Relaxed surfaces of Ba4In2Te2Se5 (P4/mbm)

Miller indices refer to the conventional cell with roughly a = 8.8 Å, c = 11.5 Å. A slab's termination, or an adsorbate's site, needn't be the most stable one. Unless it was free, the lattice is the bulk crystal's, which may come from another functional.

A (100) slab (16 Ba, 8 In, 20 Se and 8 Te atoms), relaxed in r2SCAN+rVV10:
52
Lattice="8.6053 0 0 0 11.3377 0 0 0 31.8322" pbc="T T F"
Te 1.849 5.669 7.999
Se 7.23 2.151 8.092
Se 7.23 9.187 8.092
Ba 1.218 0 8.214
Se 4.154 0 9.273
In 0.043 3.876 9.288
In 0.043 7.462 9.288
Ba 4.416 3.193 9.613
Ba 4.416 8.145 9.613
Ba 7.18 0 10.74
Se 1.383 2.235 10.788
Se 1.383 9.102 10.788
Te 7.076 5.669 10.867
Te 2.741 5.669 12.221
Ba 2.921 0 12.414
Se 5.638 2.207 12.444
Se 5.638 9.131 12.444
Se 8.57 0 13.733
Ba 8.597 3.241 13.712
Ba 8.597 8.097 13.712
In 4.28 3.917 13.802
In 4.28 7.421 13.802
Ba 5.595 0 15.122
Se 2.902 2.25 15.16
Se 2.902 9.088 15.16
Te 5.889 5.669 15.313
Te 1.586 5.669 16.519
Ba 1.292 0 16.71
Se 7.205 2.25 16.672
Se 7.205 9.088 16.672
In 8.582 3.917 18.03
In 8.582 7.421 18.03
Se 4.268 0 18.1
Ba 4.294 3.241 18.12
Ba 4.294 8.097 18.12
Ba 7.223 0 19.418
Se 1.335 2.207 19.388
Se 1.335 9.131 19.388
Te 7.043 5.669 19.611
Se 5.686 2.235 21.044
Te 2.773 5.669 20.965
Se 5.686 9.102 21.044
Ba 2.877 0 21.092
Ba 0.114 3.193 22.219
Ba 0.114 8.145 22.219
In 4.345 3.876 22.544
In 4.345 7.462 22.544
Se 8.457 0 22.559
Ba 5.521 0 23.619
Se 2.928 2.151 23.741
Se 2.928 9.187 23.741
Te 6.151 5.669 23.833

A (100) slab (16 Ba, 8 In, 20 Se and 8 Te atoms), relaxed in r2SCAN+rVV10:
52
Lattice="8.6053 0 0 0 11.3377 0 0 0 34.6462" pbc="T T F"
Ba 7.107 0 8.226
Se 5.895 2.493 9.396
Te 2.503 5.669 9.381
Se 5.895 8.845 9.396
Se 0.118 0 10.7
In 4.265 3.915 10.766
In 4.265 7.422 10.766
Ba 0.03 3.253 11.142
Ba 0.03 8.085 11.142
Ba 5.427 0 12.014
Se 2.989 2.327 12.3
Te 5.865 5.669 12.336
Se 2.989 9.01 12.3
Te 1.533 5.669 13.669
Ba 1.381 0 13.779
Se 7.235 2.148 13.821
Se 7.235 9.189 13.821
Se 4.31 0 15.134
Ba 4.324 3.254 15.171
In 8.563 3.887 15.188
In 8.563 7.451 15.188
Ba 4.324 8.084 15.171
Ba 7.28 0 16.514
Se 1.376 2.24 16.534
Se 1.376 9.098 16.534
Te 6.993 5.669 16.715
Te 2.691 5.669 17.931
Ba 2.977 0 18.133
Se 5.679 2.24 18.112
Se 5.679 9.098 18.112
Se 0.007 0 19.512
Ba 0.022 3.254 19.476
In 4.26 3.887 19.458
In 4.26 7.451 19.458
Ba 0.022 8.084 19.476
Se 2.932 2.148 20.825
Se 2.932 9.189 20.825
Ba 5.683 0 20.867
Te 5.836 5.669 20.977
Se 7.291 2.327 22.346
Te 1.562 5.669 22.311
Se 7.291 9.01 22.346
Ba 1.124 0 22.632
Ba 4.333 3.253 23.504
Ba 4.333 8.085 23.504
Se 4.42 0 23.947
In 8.567 3.915 23.881
In 8.567 7.422 23.881
Se 1.592 2.493 25.251
Te 6.806 5.669 25.265
Se 1.592 8.845 25.251
Ba 2.804 0 26.421

A (201) slab (24 Ba, 12 In, 30 Se and 12 Te atoms), relaxed in r2SCAN+rVV10:
78
Lattice="8.6053 0 0 0 24.2533 0 0 0 28.8403" pbc="T T F"
Se 7.104 1.344 7.936
Se 6.111 13.096 8.092
Se 4.306 22.799 8.366
Te 2.64 16.335 9.013
Te 1.834 4.479 9.113
Ba 7.248 22.609 9.286
Ba 4.261 1.378 9.43
Ba 5.433 10.318 9.569
In 4.36 14.151 9.609
In 0.047 2.214 9.665
Ba 0.004 13.912 9.921
Se 7.193 7.612 10.307
Se 2.786 12.142 10.339
Se 5.855 19.534 10.438
Se 1.382 0.27 10.682
In 0.002 5.53 10.935
In 4.322 17.582 10.94
Ba 3.082 21.749 10.947
Ba 1.287 9.468 11.217
Ba 4.346 5.816 11.515
Ba 8.572 18.123 11.553
Te 7.059 3.385 11.849
Se 7.271 11.543 11.782
Te 5.785 15.289 11.843
Se 5.72 23.799 11.906
Se 4.202 8.994 12.224
Se 0.063 21.196 12.189
Se 2.98 18.634 12.89
Se 1.27 6.545 12.981
Te 1.56 14.902 13.025
Te 2.661 2.864 13.054
Ba 4.209 12.141 13.535
Ba 8.599 24.203 13.545
Ba 7.182 8.579 13.614
Ba 5.691 20.712 13.624
In 4.284 0.643 13.685
In 8.528 12.724 13.73
Se 1.305 10.619 14.308
Se 2.96 22.809 14.361
Se 5.607 6.001 14.532
Se 7.263 18.064 14.48
In 4.225 3.896 15.11
Ba 2.88 8.042 15.226
In 8.587 15.977 15.156
Ba 1.389 20.161 15.216
Ba 8.512 4.479 15.306
Ba 4.296 16.67 15.295
Te 5.863 1.718 15.815
Te 6.964 13.757 15.787
Se 5.572 10.075 15.86
Se 7.283 22.24 15.951
Se 8.505 7.626 16.617
Se 4.366 19.678 16.651
Se 1.417 17.075 16.935
Te 1.483 1.331 16.997
Te 2.757 13.235 16.991
Se 2.968 5.077 17.059
Ba 0.044 10.804 17.325
Ba 4.269 22.75 17.287
Ba 5.59 7.152 17.623
In 4.304 11.09 17.905
Ba 7.384 19.125 17.893
In 0.019 23.291 17.9
Se 5.685 16.35 18.159
Se 1.553 21.34 18.403
Se 7.089 4.478 18.502
Se 2.891 9.008 18.534
Ba 4.307 2.708 18.919
In 0.057 2.469 19.231
In 4.349 14.406 19.176
Ba 1.13 6.302 19.271
Ba 8.564 15.243 19.41
Ba 2.946 18.264 19.555
Te 6.137 12.141 19.727
Te 6.942 0.285 19.827
Se 0.003 18.075 20.474
Se 1.808 3.524 20.748
Se 2.802 15.276 20.904

A (110) slab (16 Ba, 8 In, 20 Se and 8 Te atoms), relaxed in r2SCAN+rVV10:
52
Lattice="11.3377 0 0 0 12.1698 0 0 0 27.9698" pbc="T T F"
Se 0 0.429 7.706
Ba 3.052 12.02 8.301
Ba 8.285 12.02 8.301
Te 5.669 2.744 8.595
Se 2.067 9.153 9.013
Se 9.27 9.153 9.013
Ba 0 3.088 9.187
In 3.917 3.124 10.816
In 7.42 3.124 10.816
Se 2.161 4.988 10.842
Se 9.177 4.988 10.842
In 3.845 8.946 10.83
In 7.493 8.946 10.83
Te 5.669 11.173 10.838
Se 2.171 1.207 11.007
Se 9.166 1.207 11.007
Te 5.669 6.835 11.03
Ba 0 7.315 11
Ba 0 11.022 10.967
Ba 0 3.102 12.894
Se 2.282 9.156 12.891
Se 9.056 9.156 12.891
Te 5.669 3.075 13.024
Ba 3.265 6.097 13.947
Ba 8.073 6.097 13.947
Se 0 0.039 13.986
Ba 3.265 0.012 14.023
Ba 8.073 0.012 14.023
Se 0 6.124 13.984
Te 5.669 9.16 14.945
Se 2.282 3.071 15.078
Se 9.056 3.071 15.078
Ba 0 9.186 15.076
Te 5.669 0.751 16.94
Ba 0 1.23 16.97
Ba 0 4.937 17.003
Se 2.171 7.292 16.962
Se 9.166 7.292 16.962
In 3.845 2.861 17.139
In 7.493 2.861 17.139
Te 5.669 5.088 17.132
Se 2.161 11.073 17.128
Se 9.177 11.073 17.128
In 3.917 9.209 17.154
In 7.42 9.209 17.154
Ba 0 9.173 18.782
Se 2.067 3.069 18.957
Se 9.27 3.069 18.957
Te 5.669 8.829 19.374
Ba 3.052 5.935 19.669
Ba 8.285 5.935 19.669
Se 0 6.513 20.264

A (211) slab (24 Ba, 12 In, 30 Se and 12 Te atoms), relaxed in r2SCAN+rVV10 with the first 33 atoms held:
78
Lattice="14.2336 0 0 -3.8283 16.1861 0 0 0 27.94" pbc="T T F"
Se 3.558 9.252 11.847
Te -2.859 14.732 11.869
In 5.915 3.06 12.271
Se 0.957 5.519 12.346
Te 5.46 5.844 12.368
Se 11.644 0.105 12.508
Ba 11.644 10.815 12.484
Ba -0.012 2.295 12.752
In 5.717 10.05 12.964
Se 5.215 12.558 13.007
Ba 4.396 15.634 12.964
Ba 1.795 11.862 13.401
Se 0 9.15 13.529
Ba 12.439 6.438 13.657
Ba 9.837 2.666 14.093
Se 9.019 5.742 14.05
In 8.516 8.25 14.093
Ba 0.012 16.005 14.306
Se 6.417 2.009 14.549
Ba 2.59 7.485 14.574
Te 8.774 12.456 14.689
Se -0.957 12.781 14.712
In 8.319 15.24 14.786
Te 2.859 3.568 15.188
Se 10.676 9.048 15.211
Se 2.601 14.34 15.351
Se 12.589 3.447 15.491
Te 6.172 8.927 15.513
In -3.116 13.441 15.916
Te 0.257 0.039 16.012
Se 6.159 15.9 15.99
Ba 6.441 5.009 16.128
Se 2.614 10.486 16.152
Te -0.823 15.226 7.973
Se 8.734 14.746 8.398
Se 2.3 6.202 8.762
In -3.347 15.81 9.175
Ba 6.075 0.477 9.286
Se -0.072 2.105 9.471
Ba -0.683 5.119 9.526
Ba 11.014 1.169 9.625
Se 5.004 14.866 9.701
Ba 3.399 12.274 10.13
Se 0.159 11.527 10.38
In -0.563 13.987 10.425
Ba 0.71 8.443 10.601
Se 11.737 7.717 10.68
Se 8.07 2.465 10.939
In 3.114 5.094 10.881
Ba 9.085 5.829 10.909
Te 3.543 2.224 11.05
Ba 7.885 13.406 11.096
Se 11.506 3.873 11.583
Te 8.13 9.474 11.571
Se 1.634 14.736 11.67
Ba 5.195 12.592 16.187
In 0.57 4.258 16.564
Se -0.031 6.754 16.555
Ba -0.822 9.838 16.652
Ba 10.79 6.016 17.098
Se 9.225 3.24 17.348
Ba 6.988 0.899 17.409
Se -0.048 16.181 17.585
Ba 0.562 13.149 17.664
Ba 11.871 1.619 17.88
In 3.344 2.518 17.876
Ba 9.375 10.031 18.067
Se -2.6 12.306 18.148
Te 3.532 6.919 18.382
Se 8.046 6.987 18.377
In 5.93 8.191 18.64
In 2.986 9.738 18.569
Se 5.504 3.45 18.742
Se 11.707 8.252 19.101
Te 0.789 3.293 19.159
Te 5.559 10.814 19.428
Ba 0.216 7.159 19.746
Se 0.817 10.361 19.663
